Relaxed structures: Pm-3m NbIr3(100) on Cmcm ZrGe2(010)

1 cell of NbIr3(100) on 1 of ZrGe2(010), with [001] along [001]; the film is strained by −2.0% and −3.2% in the plane and +2.0% along its normal. The learned potential PET-MAD placed the film on the substrate, for up to three pairs of terminations. DFT then relaxed up to 6 Å on each side of the interface, with the rest of the substrate held and the rest of the film rigid, and the same atoms of each slab alone.

The interface (8 Ge, 9 Ir, 3 Nb and 4 Zr atoms), relaxed in r2SCAN+rVV10:
24
Lattice="3.7623 0 0 0 3.81 0 0 0 38.4" pbc="T T F"
Ge 2.821 1.904 6.74
Zr 0.938 3.809 7.417
Ge 2.824 0 9.58
Ge 0.943 1.905 9.566
Zr 2.822 1.905 11.773
Ge 0.941 0 12.499
Ge 2.822 0 14.246
Zr 0.941 1.905 14.971
Ge 0.941 0 17.15
Ge 2.822 1.905 17.157
Zr 2.822 0 19.324
Ge 0.941 1.905 20.156
Ir 0.941 0 21.811
Ir 2.822 1.905 21.809
Nb 2.822 0 23.701
Ir 0.941 1.905 23.755
Ir 0.941 0 25.744
Ir 2.822 1.905 25.745
Nb 2.824 0.001 27.692
Ir 0.94 1.905 27.731
Ir 2.824 1.902 29.715
Ir 0.942 3.809 29.713
Ir 0.944 1.901 31.632
Nb 2.827 3.81 31.692

The strained slab of Pm-3m NbIr3(100) alone (9 Ir and 3 Nb atoms), relaxed in r2SCAN+rVV10:
12
Lattice="3.7623 0 0 0 3.81 0 0 0 23.04" pbc="T T F"
Ir 0.94 0.004 6.571
Ir 2.822 1.909 6.569
Nb 2.822 0.004 8.413
Ir 0.941 1.909 8.517
Ir 0.941 0.004 10.48
Ir 2.822 1.909 10.48
Nb 2.823 0.004 12.429
Ir 0.939 1.909 12.468
Ir 0.941 0.003 14.45
Ir 2.823 1.906 14.453
Nb 2.826 0.004 16.43
Ir 0.943 1.905 16.37

The interface (8 Ge, 9 Ir, 3 Nb and 4 Zr atoms), relaxed in r2SCAN+rVV10:
24
Lattice="3.7623 0 0 0 3.81 0 0 0 38.4" pbc="T T F"
Ge 2.821 1.904 6.699
Zr 0.938 3.809 7.377
Ge 2.824 0 9.54
Ge 0.943 1.905 9.525
Zr 2.822 1.905 11.733
Ge 0.941 0 12.458
Ge 2.822 0 14.206
Zr 0.941 1.905 14.931
Ge 0.94 0 17.121
Ge 2.822 1.905 17.098
Zr 2.821 0 19.284
Ge 0.94 1.905 20.085
Ir 2.822 1.905 21.884
Nb 0.941 0 22.013
Ir 2.822 0 23.881
Ir 0.94 1.905 23.872
Ir 2.822 1.905 25.876
Nb 0.941 0 25.95
Ir 2.821 0.001 27.863
Ir 0.94 1.905 27.868
Nb 0.941 0.001 29.908
Ir 2.822 1.905 29.864
Ir 2.825 0 31.746
Ir 0.943 1.906 31.75

The strained slab of Pm-3m NbIr3(100) alone (9 Ir and 3 Nb atoms), relaxed in r2SCAN+rVV10:
12
Lattice="3.7623 0 0 0 3.81 0 0 0 23.04" pbc="T T F"
Nb 0.94 0.002 6.553
Ir 2.821 1.907 6.679
Ir 2.821 0.002 8.575
Ir 0.94 1.907 8.578
Nb 0.94 0.002 10.565
Ir 2.821 1.907 10.584
Ir 2.821 0.002 12.541
Ir 0.94 1.906 12.546
Ir 2.821 1.907 14.541
Nb 0.941 0.003 14.586
Ir 2.824 0.002 16.424
Ir 0.943 1.908 16.428

The interface (8 Ge, 9 Ir, 3 Nb and 4 Zr atoms), relaxed in r2SCAN+rVV10:
24
Lattice="3.7623 0 0 0 3.81 0 0 0 38.4" pbc="T T F"
Ge 2.824 0.004 6.814
Ge 0.939 1.903 6.79
Zr 2.82 1.9 9.102
Ge 0.939 3.805 9.591
Ge 2.822 0 11.443
Zr 0.941 1.905 12.168
Ge 0.941 0 14.347
Ge 2.822 1.905 14.357
Zr 2.822 0 16.518
Ge 0.941 1.905 17.376
Zr 0.941 0 19.485
Ge 2.822 1.904 19.796
Ir 0.942 1.904 21.735
Ir 2.823 3.809 21.736
Nb 2.823 1.904 23.609
Ir 0.942 3.809 23.704
Ir 0.942 1.904 25.691
Ir 2.823 3.809 25.69
Nb 2.824 1.904 27.627
Ir 0.94 3.809 27.666
Ir 0.942 1.903 29.648
Ir 2.824 3.806 29.65
Nb 2.827 1.903 31.627
Ir 0.944 3.805 31.567
